Relaxed crystal structures

Mn2Ge (P63/mmc), relaxed in r2SCAN:
{"group": "P6_3/mmc", "cell": {"a": 4.379, "c": 5.346}, "sites": [["Mn", "2a", 0, 0, 0], ["Mn", "2c", "1/3", "2/3", 0.25], ["Ge", "2d", "1/3", "2/3", 0.75]]}

Mn7Ge (I4mm), relaxed in r2SCAN:
{"group": "I4mm", "cell": {"a": 5.343, "c": 7.883}, "sites": [["Mn", "2a", 0, 0, 0], ["Mn", "4b", 0, 0.5, 0.0267], ["Mn", "8c", 0.2469, 0.2469, 0.2698], ["Ge", "2a", 0, 0, 0.5106]]}
